Relaxed structures: Fm-3m Cu(100) on Pnma Cd2GeAs4(100)

15 cells of Cu(100) on 1 of Cd2GeAs4(100), with [011] along [010]; the film is strained by +0.9% and −2.1% in the plane and +0.8% along its normal. The learned potential PET-MAD placed the film on the substrate, for up to three pairs of terminations. DFT then relaxed up to 6 Å on each side of the interface, with the rest of the substrate held and the rest of the film rigid, and the same atoms of each slab alone.

The interface (As56Cd28Cu105Ge14), relaxed in r2SCAN+rVV10:
203
Lattice="7.4164 0 0 0 12.7301 0 0 0 50.4" pbc="T T F"
As 1.854 12.379 7.156
Ge 5.564 5.443 7.328
As 1.857 5.374 7.442
As 3.788 8.623 7.765
As 7.34 8.62 7.762
Cd 0.331 1.641 8.056
Cd 3.379 1.635 8.062
As 3.714 4.215 8.522
As 7.415 4.215 8.521
Ge 1.857 7.505 8.729
Cd 0.101 11.1 8.797
Cd 3.604 11.102 8.799
As 5.566 0.368 8.935
As 5.563 7.472 8.95
As 1.854 0.993 11.015
Cd 0.178 4.727 11.103
Cd 3.529 4.726 11.104
As 1.855 6.883 11.117
Ge 5.564 1.029 11.238
As 3.794 10.509 11.467
As 7.333 10.507 11.469
As 0.098 2.228 12.13
As 3.61 2.228 12.13
Ge 1.854 11.678 12.381
As 5.562 5.852 12.48
Cd 3.898 8.021 12.471
Cd 7.226 8.021 12.471
As 5.562 11.749 12.633
As 1.854 5.384 14.592
As 1.854 12.217 14.745
Cd 0.19 1.656 14.754
Cd 3.518 1.656 14.754
Ge 5.562 5.313 14.844
As 3.806 8.593 15.095
As 7.318 8.593 15.095
As 0.098 4.137 15.745
As 3.61 4.137 15.745
Ge 1.854 7.417 15.996
As 5.562 0.513 16.095
Cd 3.898 11.075 16.086
Cd 7.226 11.075 16.086
As 5.562 7.346 16.248
As 1.854 0.981 18.207
Cd 0.19 4.71 18.369
Cd 3.518 4.71 18.369
As 1.854 6.878 18.36
Ge 5.562 1.052 18.459
As 3.806 10.502 18.71
As 7.318 10.502 18.71
As 0.098 2.228 19.36
As 3.61 2.228 19.36
Ge 1.854 11.678 19.611
As 5.562 5.852 19.71
Cd 3.898 8.021 19.701
Cd 7.226 8.021 19.701
As 5.562 11.749 19.863
As 1.854 5.384 21.822
Cd 0.19 1.656 21.984
Cd 3.518 1.656 21.984
As 1.854 12.217 21.975
Ge 5.562 5.313 22.074
As 3.806 8.593 22.325
As 7.318 8.593 22.325
As 0.098 4.137 22.975
As 3.61 4.137 22.975
Ge 1.854 7.417 23.226
As 5.562 0.513 23.325
Cd 3.898 11.075 23.316
Cd 7.226 11.075 23.316
As 5.562 7.346 23.479
As 1.854 0.981 25.437
Cd 0.19 4.71 25.599
Cd 3.518 4.71 25.599
As 1.854 6.878 25.59
Ge 5.562 1.052 25.689
As 3.806 10.502 25.94
As 7.318 10.502 25.94
As 0.098 2.226 26.604
As 3.611 2.226 26.605
Cd 3.947 7.993 26.82
Cd 7.178 7.993 26.821
Ge 1.855 11.674 26.808
As 5.562 5.788 26.945
As 5.562 11.744 27.1
As 1.857 5.248 29.107
As 1.858 12.333 29.128
Cd 0.07 1.614 29.24
Cd 3.649 1.612 29.241
Ge 5.562 5.176 29.305
As 7.38 8.548 29.417
As 3.747 8.55 29.416
As 0.098 4.053 30.36
As 3.611 4.05 30.364
Ge 1.856 7.336 30.461
As 5.562 7.329 30.534
Cd 0.194 10.885 30.615
Cd 3.529 10.888 30.615
As 5.571 0.569 30.926
Cu 4.334 1.969 32.58
Cu 6.82 1.969 32.577
Cu 1.871 4.478 32.577
Cu 4.323 4.529 32.611
Cu 6.833 4.529 32.611
Cu 1.867 12.115 32.646
Cu 1.869 1.916 32.669
Cu 4.35 7.081 32.69
Cu 6.806 7.081 32.687
Cu 1.868 9.608 32.672
Cu 4.332 12.15 32.714
Cu 6.819 12.152 32.714
Cu 1.869 7.064 32.75
Cu 4.343 9.611 32.775
Cu 6.809 9.611 32.777
Cu 0.636 0.706 34.432
Cu 3.1 0.705 34.432
Cu 0.631 3.227 34.398
Cu 3.107 3.226 34.399
Cu 5.578 3.253 34.387
Cu 5.578 5.747 34.421
Cu 0.632 5.761 34.425
Cu 3.108 5.761 34.426
Cu 5.577 0.726 34.453
Cu 0.633 8.324 34.481
Cu 3.105 8.324 34.481
Cu 5.578 8.327 34.493
Cu 0.638 10.89 34.467
Cu 3.099 10.889 34.467
Cu 5.576 10.896 34.504
Cu 1.869 1.967 36.249
Cu 4.339 1.982 36.218
Cu 6.815 1.982 36.218
Cu 1.869 4.495 36.212
Cu 4.341 4.503 36.232
Cu 6.814 4.502 36.232
Cu 1.869 7.037 36.24
Cu 4.342 7.034 36.232
Cu 6.813 7.034 36.232
Cu 1.869 9.607 36.234
Cu 1.869 12.168 36.237
Cu 4.337 12.169 36.237
Cu 6.817 12.169 36.237
Cu 4.339 9.604 36.261
Cu 6.815 9.605 36.261
Cu 0.633 0.692 38.024
Cu 3.105 0.692 38.024
Cu 5.577 0.692 38.024
Cu 0.633 3.238 38.024
Cu 3.105 3.238 38.024
Cu 5.577 3.238 38.024
Cu 0.633 5.784 38.024
Cu 3.105 5.784 38.024
Cu 5.577 5.784 38.024
Cu 0.633 8.33 38.024
Cu 3.105 8.33 38.024
Cu 5.577 8.33 38.024
Cu 0.633 10.876 38.024
Cu 3.105 10.876 38.024
Cu 5.577 10.876 38.024
Cu 1.87 1.965 39.792
Cu 4.342 1.965 39.792
Cu 6.814 1.965 39.792
Cu 1.87 4.511 39.792
Cu 4.342 4.511 39.792
Cu 6.814 4.511 39.792
Cu 1.87 7.057 39.792
Cu 4.342 7.057 39.792
Cu 6.814 7.057 39.792
Cu 1.87 9.603 39.792
Cu 4.342 9.603 39.792
Cu 6.814 9.603 39.792
Cu 1.87 12.149 39.792
Cu 4.342 12.149 39.792
Cu 6.814 12.149 39.792
Cu 0.632 0.69 41.583
Cu 3.104 0.69 41.583
Cu 5.577 0.69 41.583
Cu 0.632 3.236 41.583
Cu 3.104 3.236 41.583
Cu 5.577 3.236 41.583
Cu 0.632 5.782 41.583
Cu 3.104 5.782 41.583
Cu 5.577 5.782 41.583
Cu 0.632 8.328 41.583
Cu 3.104 8.328 41.583
Cu 5.577 8.328 41.583
Cu 0.632 10.874 41.583
Cu 3.104 10.874 41.583
Cu 5.577 10.874 41.583
Cu 1.869 1.963 43.315
Cu 4.342 1.963 43.315
Cu 6.814 1.963 43.315
Cu 1.869 4.509 43.315
Cu 4.342 4.509 43.315
Cu 6.814 4.509 43.315
Cu 1.869 7.055 43.315
Cu 4.342 7.055 43.315
Cu 6.814 7.055 43.315
Cu 1.869 9.601 43.315
Cu 4.342 9.601 43.315
Cu 6.814 9.601 43.315
Cu 1.869 12.147 43.315
Cu 4.342 12.147 43.315
Cu 6.814 12.147 43.315

The strained slab of Fm-3m Cu(100) alone (Cu105), relaxed in r2SCAN+rVV10:
105
Lattice="7.4164 0 0 0 12.7301 0 0 0 24" pbc="T T F"
Cu 1.872 1.953 6.707
Cu 4.344 1.963 6.707
Cu 6.817 1.964 6.707
Cu 1.871 4.5 6.707
Cu 4.344 4.511 6.707
Cu 6.815 4.511 6.707
Cu 1.874 7.046 6.708
Cu 4.346 7.057 6.709
Cu 6.818 7.057 6.709
Cu 1.872 9.591 6.709
Cu 4.344 9.602 6.709
Cu 6.816 9.602 6.709
Cu 1.87 12.138 6.71
Cu 4.342 12.147 6.708
Cu 6.814 12.148 6.708
Cu 0.634 0.686 8.444
Cu 3.107 0.685 8.444
Cu 5.579 0.691 8.444
Cu 0.635 3.232 8.443
Cu 3.107 3.231 8.443
Cu 5.579 3.237 8.443
Cu 0.636 5.778 8.444
Cu 3.108 5.778 8.443
Cu 5.58 5.783 8.444
Cu 0.636 8.324 8.445
Cu 3.108 8.324 8.444
Cu 5.58 8.328 8.445
Cu 0.634 10.87 8.444
Cu 3.106 10.87 8.445
Cu 5.578 10.875 8.444
Cu 1.871 1.961 10.234
Cu 4.343 1.962 10.234
Cu 6.815 1.962 10.234
Cu 1.871 4.506 10.234
Cu 4.343 4.508 10.233
Cu 6.815 4.508 10.233
Cu 1.871 7.052 10.234
Cu 4.343 7.053 10.233
Cu 6.816 7.054 10.233
Cu 1.871 9.598 10.234
Cu 4.343 9.6 10.233
Cu 6.815 9.6 10.233
Cu 1.871 12.145 10.234
Cu 4.343 12.146 10.233
Cu 6.815 12.146 10.234
Cu 0.635 0.688 12.001
Cu 3.108 0.688 12.001
Cu 5.58 0.688 12.001
Cu 0.635 3.234 12.001
Cu 3.108 3.234 12.001
Cu 5.58 3.234 12.001
Cu 0.635 5.78 12.001
Cu 3.108 5.78 12.001
Cu 5.58 5.78 12.001
Cu 0.635 8.326 12.001
Cu 3.108 8.326 12.001
Cu 5.58 8.326 12.001
Cu 0.635 10.872 12.001
Cu 3.108 10.872 12.001
Cu 5.58 10.872 12.001
Cu 1.872 1.962 13.77
Cu 4.344 1.962 13.77
Cu 6.816 1.962 13.77
Cu 1.872 4.508 13.77
Cu 4.344 4.508 13.77
Cu 6.816 4.508 13.77
Cu 1.872 7.054 13.77
Cu 4.344 7.054 13.77
Cu 6.816 7.054 13.77
Cu 1.872 9.6 13.77
Cu 4.344 9.6 13.77
Cu 6.816 9.6 13.77
Cu 1.872 12.146 13.77
Cu 4.344 12.146 13.77
Cu 6.816 12.146 13.77
Cu 0.635 0.686 15.56
Cu 3.107 0.686 15.56
Cu 5.579 0.686 15.56
Cu 0.635 3.232 15.56
Cu 3.107 3.232 15.56
Cu 5.579 3.232 15.56
Cu 0.635 5.778 15.56
Cu 3.107 5.778 15.56
Cu 5.579 5.778 15.56
Cu 0.635 8.324 15.56
Cu 3.107 8.324 15.56
Cu 5.579 8.324 15.56
Cu 0.635 10.87 15.56
Cu 3.107 10.87 15.56
Cu 5.579 10.87 15.56
Cu 1.872 1.959 17.293
Cu 4.344 1.959 17.293
Cu 6.816 1.959 17.293
Cu 1.872 4.505 17.293
Cu 4.344 4.505 17.293
Cu 6.816 4.505 17.293
Cu 1.872 7.052 17.293
Cu 4.344 7.052 17.293
Cu 6.816 7.052 17.293
Cu 1.872 9.598 17.293
Cu 4.344 9.598 17.293
Cu 6.816 9.598 17.293
Cu 1.872 12.143 17.293
Cu 4.344 12.143 17.293
Cu 6.816 12.143 17.293
